Relaxed point defects in VTa3C4 (R-3m)

Each is one defect in a periodic cell, named by the atoms that it adds and removes. Nearby atoms may have rearranged, and its site needn't be the most stable one. Unless it was free, the lattice is the bulk crystal's, which may come from another functional.

One C vacancy (C63Ta48V16, net moment 0.4 μB), relaxed in r2SCAN:
127
Lattice="-6.2358 -5.4074 -0.0042 -6.2358 -16.2223 -0.0125 -7.7947 -17.1079 20.1787" pbc="T T T"
C -7.793 -17.116 1.169
C -9.351 -14.413 1.172
C -6.234 -14.414 1.171
C -7.796 -11.71 1.172
C -4.676 -11.71 1.174
C -6.237 -9.004 1.176
C -4.679 -6.301 1.175
C -3.121 -3.599 1.18
Ta -10.913 -20.72 2.422
Ta -9.348 -18.018 2.419
Ta -7.791 -15.315 2.423
Ta -6.239 -12.607 2.428
Ta -7.792 -9.909 2.428
Ta -4.678 -9.907 2.422
Ta -6.232 -7.208 2.445
Ta -3.122 -7.201 2.431
C -12.472 -21.624 3.724
C -10.913 -18.919 3.731
C -7.796 -18.92 3.731
C -9.354 -16.217 3.734
C -7.795 -13.515 3.736
C -6.234 -10.813 3.738
C -4.676 -8.107 3.74
C -3.118 -5.402 3.739
Ta -10.919 -22.517 5.031
Ta -9.342 -19.82 5.025
Ta -10.914 -17.119 5.033
Ta -7.784 -17.111 5.037
Ta -9.367 -14.406 5.029
Ta -6.235 -14.435 5.036
Ta -7.797 -11.711 5.036
Ta -6.239 -9.01 5.03
C -14.029 -26.135 6.336
C -12.472 -23.425 6.347
C -10.918 -20.73 6.339
C -9.359 -18.019 6.337
C -7.79 -15.324 6.342
C -9.349 -12.612 6.343
C -6.236 -12.605 6.344
C -4.677 -9.913 6.346
Ta -9.365 -21.643 7.643
Ta -10.929 -18.923 7.637
Ta -7.828 -18.925 7.642
Ta -7.778 -13.516 7.639
Ta -4.645 -8.112 7.649
Ta -12.471 -21.625 7.729
Ta -9.343 -16.236 7.653
Ta -6.236 -10.778 7.683
C -12.472 -25.236 8.907
C -10.928 -22.522 8.948
C -9.356 -19.819 8.899
C -10.915 -17.122 8.9
C -9.352 -14.411 8.903
C -6.235 -14.441 8.946
C -7.792 -11.715 8.904
C -7.778 -17.114 8.953
V -12.471 -23.576 10
V -10.787 -20.613 10.019
V -7.919 -15.207 10.021
V -15.608 -28.857 10.077
V -14.064 -26.098 10.094
V -9.338 -18.041 10.086
V -6.236 -12.685 10.078
V -4.641 -9.875 10.107
C -12.472 -27.018 11.245
C -9.371 -21.615 11.245
C -9.336 -16.207 11.25
C -14.023 -24.31 11.26
C -10.918 -24.311 11.26
C -10.917 -18.929 11.254
C -7.789 -13.521 11.258
Ta -15.572 -30.635 12.491
Ta -14.036 -27.926 12.47
Ta -12.469 -25.187 12.497
Ta -9.369 -19.818 12.499
Ta -10.909 -17.112 12.478
Ta -10.866 -22.549 12.57
Ta -12.471 -19.765 12.593
Ta -7.841 -17.142 12.575
C -15.595 -28.824 13.808
C -14.027 -26.131 13.811
C -10.916 -26.13 13.811
C -12.471 -23.422 13.812
C -10.908 -20.718 13.814
C -9.348 -18.009 13.817
C -7.799 -15.311 13.819
C -6.236 -12.604 13.815
Ta -14.042 -29.743 15.101
Ta -12.471 -27.048 15.112
Ta -14.016 -24.314 15.118
Ta -10.928 -24.311 15.118
Ta -12.472 -21.633 15.109
Ta -9.379 -21.607 15.118
Ta -10.899 -18.928 15.109
Ta -9.329 -16.2 15.124
C -17.145 -33.336 16.41
C -15.597 -30.63 16.418
C -14.035 -27.928 16.416
C -12.471 -25.241 16.418
C -10.913 -22.519 16.43
C -12.471 -19.809 16.417
C -9.346 -19.815 16.428
C -7.794 -17.113 16.433
Ta -17.15 -31.532 17.746
Ta -14.029 -31.54 17.729
Ta -15.587 -28.832 17.739
Ta -12.47 -28.83 17.745
Ta -12.473 -23.421 17.728
Ta -10.919 -20.722 17.737
Ta -9.357 -18.015 17.745
Ta -14.03 -26.127 17.752
C -17.149 -35.143 18.981
C -15.587 -32.437 18.982
C -14.03 -29.737 18.983
C -15.591 -27.029 18.985
C -12.472 -27.03 18.987
C -14.03 -24.324 18.988
C -10.914 -24.324 18.987
C -12.471 -21.622 18.992
V -17.15 -33.329 20.146
V -18.714 -36.025 20.156
V -15.588 -30.631 20.16
V -14.022 -27.927 20.161
V -12.475 -25.225 20.158
V -10.908 -22.516 20.164
V -9.355 -19.811 20.168
V -7.8 -17.113 20.171
